Relaxed structures: Zn0.3125Cd0.6875Se/Zn0.5Mg0.5Se0.875Te0.125 on InP(001)

Each layer is strained to the substrate's lattice, and an alloy is one quasirandom cell.

Bulk Zn0.5Mg0.5Se0.875Te0.125, strained in its (001) plane (8 Mg, 14 Se, 2 Te and 8 Zn atoms), relaxed in r2SCAN+rVV10:
32
Lattice="8.3226 0 0 0 8.3226 0 0 0 11.6118" pbc="T T T"
Mg 4.058 4.145 0.655
Mg 4.175 0.006 0.76
Mg 0.109 4.277 0.794
Zn 8.297 8.282 0.847
Se 2.028 0.046 2.216
Se 2.118 4.112 2.33
Te 6.21 4.16 2.347
Se 6.289 8.292 2.283
Zn 2.05 2.035 3.681
Zn 6.265 1.953 3.745
Mg 2.073 6.284 3.718
Zn 6.264 6.336 3.778
Se 4.142 1.994 5.038
Se 0.007 2.057 5.113
Se 4.216 6.332 5.114
Se 8.269 6.253 5.19
Zn 4.175 0.023 6.488
Zn 8.292 0.022 6.518
Zn 8.287 4.13 6.5
Mg 4.175 4.156 6.453
Se 2.086 8.3 7.8
Se 6.219 0.043 7.889
Se 6.278 4.104 7.937
Se 2.025 4.191 7.863
Mg 2.189 2.051 9.249
Zn 6.196 2.055 9.31
Mg 6.26 6.245 9.391
Mg 2.066 6.284 9.364
Se 4.218 2.05 10.79
Se 4.145 6.262 10.848
Te 8.292 2.02 10.86
Se 0.014 6.34 10.92

A superlattice of the two layers (15 Cd, 12 Mg, 45 Se, 3 Te and 21 Zn atoms), relaxed in r2SCAN:
96
Lattice="8.3226 0 0 0 8.3226 0 0 0 35.6561" pbc="T T T"
Cd 4.218 4.112 0.647
Zn 4.186 0.037 0.729
Zn 8.299 0.029 0.724
Zn 8.282 4.125 0.678
Se 2.082 0.007 2.021
Se 6.243 0.108 2.136
Se 1.984 4.158 2.052
Se 6.351 4.047 2.207
Cd 2.066 6.253 3.636
Cd 2.074 2.074 3.651
Zn 6.269 2.057 3.656
Cd 6.256 6.259 3.674
Se 4.271 2.082 5.118
Se 8.226 2.068 5.149
Se 0.023 6.233 5.288
Se 4.137 6.235 5.261
Cd 0.019 0.038 6.822
Cd 4.133 0.047 6.813
Cd 0.021 4.102 6.837
Cd 4.136 4.108 6.824
Se 6.241 0.002 8.387
Se 6.237 4.159 8.409
Se 2.069 0.112 8.487
Se 2.081 4.033 8.514
Zn 2.055 2.056 9.999
Cd 6.265 2.07 10.001
Cd 2.055 6.246 9.993
Cd 6.266 6.252 9.992
Se 4.055 1.986 11.438
Se 0.101 2.09 11.528
Se 4.172 6.334 11.574
Se 8.308 6.229 11.657
Zn 4.174 0.041 12.933
Zn 8.309 0.036 12.926
Zn 0.002 4.123 12.969
Cd 4.164 4.114 12.998
Se 2.078 0.012 14.237
Se 6.245 0.127 14.323
Se 1.956 4.161 14.432
Se 6.366 4.046 14.47
Cd 2.037 2.006 15.942
Zn 6.277 2.041 15.903
Cd 2.04 6.327 15.922
Cd 6.275 6.295 15.885
Se 4.274 2.046 17.357
Se 8.199 1.976 17.458
Se 4.16 6.277 17.484
Se 8.315 6.342 17.579
Mg 4.077 4.123 18.838
Mg 0.079 4.124 18.859
Mg 4.195 0.04 18.963
Zn 8.286 0.034 19.003
Se 2.02 0.078 20.369
Se 2.08 4.092 20.437
Se 6.301 0.009 20.474
Te 6.236 4.163 20.506
Mg 2.04 6.272 21.832
Zn 6.266 1.986 21.944
Zn 2.052 2.053 21.852
Zn 6.271 6.345 21.939
Se 4.138 2.008 23.225
Se 4.194 6.331 23.249
Se 0.017 2.069 23.302
Se 8.274 6.259 23.359
Mg 4.186 4.169 24.631
Zn 4.174 0.012 24.657
Zn 8.301 0.025 24.7
Zn 8.294 4.142 24.688
Se 2.039 4.201 26.047
Se 2.093 8.298 25.993
Se 6.22 0.045 26.069
Se 6.281 4.123 26.127
Mg 2.186 2.062 27.429
Zn 6.197 2.062 27.498
Mg 2.06 6.281 27.56
Mg 6.258 6.262 27.592
Te 8.296 2.027 29.05
Se 4.213 2.053 28.979
Se 4.143 6.259 29.049
Se 0.014 6.334 29.112
Mg 4.069 4.134 30.473
Mg 4.178 0.014 30.566
Mg 0.109 4.278 30.607
Zn 8.308 8.282 30.645
Se 2.033 0.029 32.027
Se 2.122 4.115 32.148
Se 6.298 8.29 32.078
Te 6.215 4.171 32.175
Zn 6.281 1.944 33.548
Zn 2.046 2.026 33.49
Mg 2.063 6.277 33.559
Zn 6.266 6.353 33.608
Se 4.153 1.928 34.824
Se 0.01 2.05 34.939
Se 8.262 6.261 35.042
Se 4.221 6.381 34.951
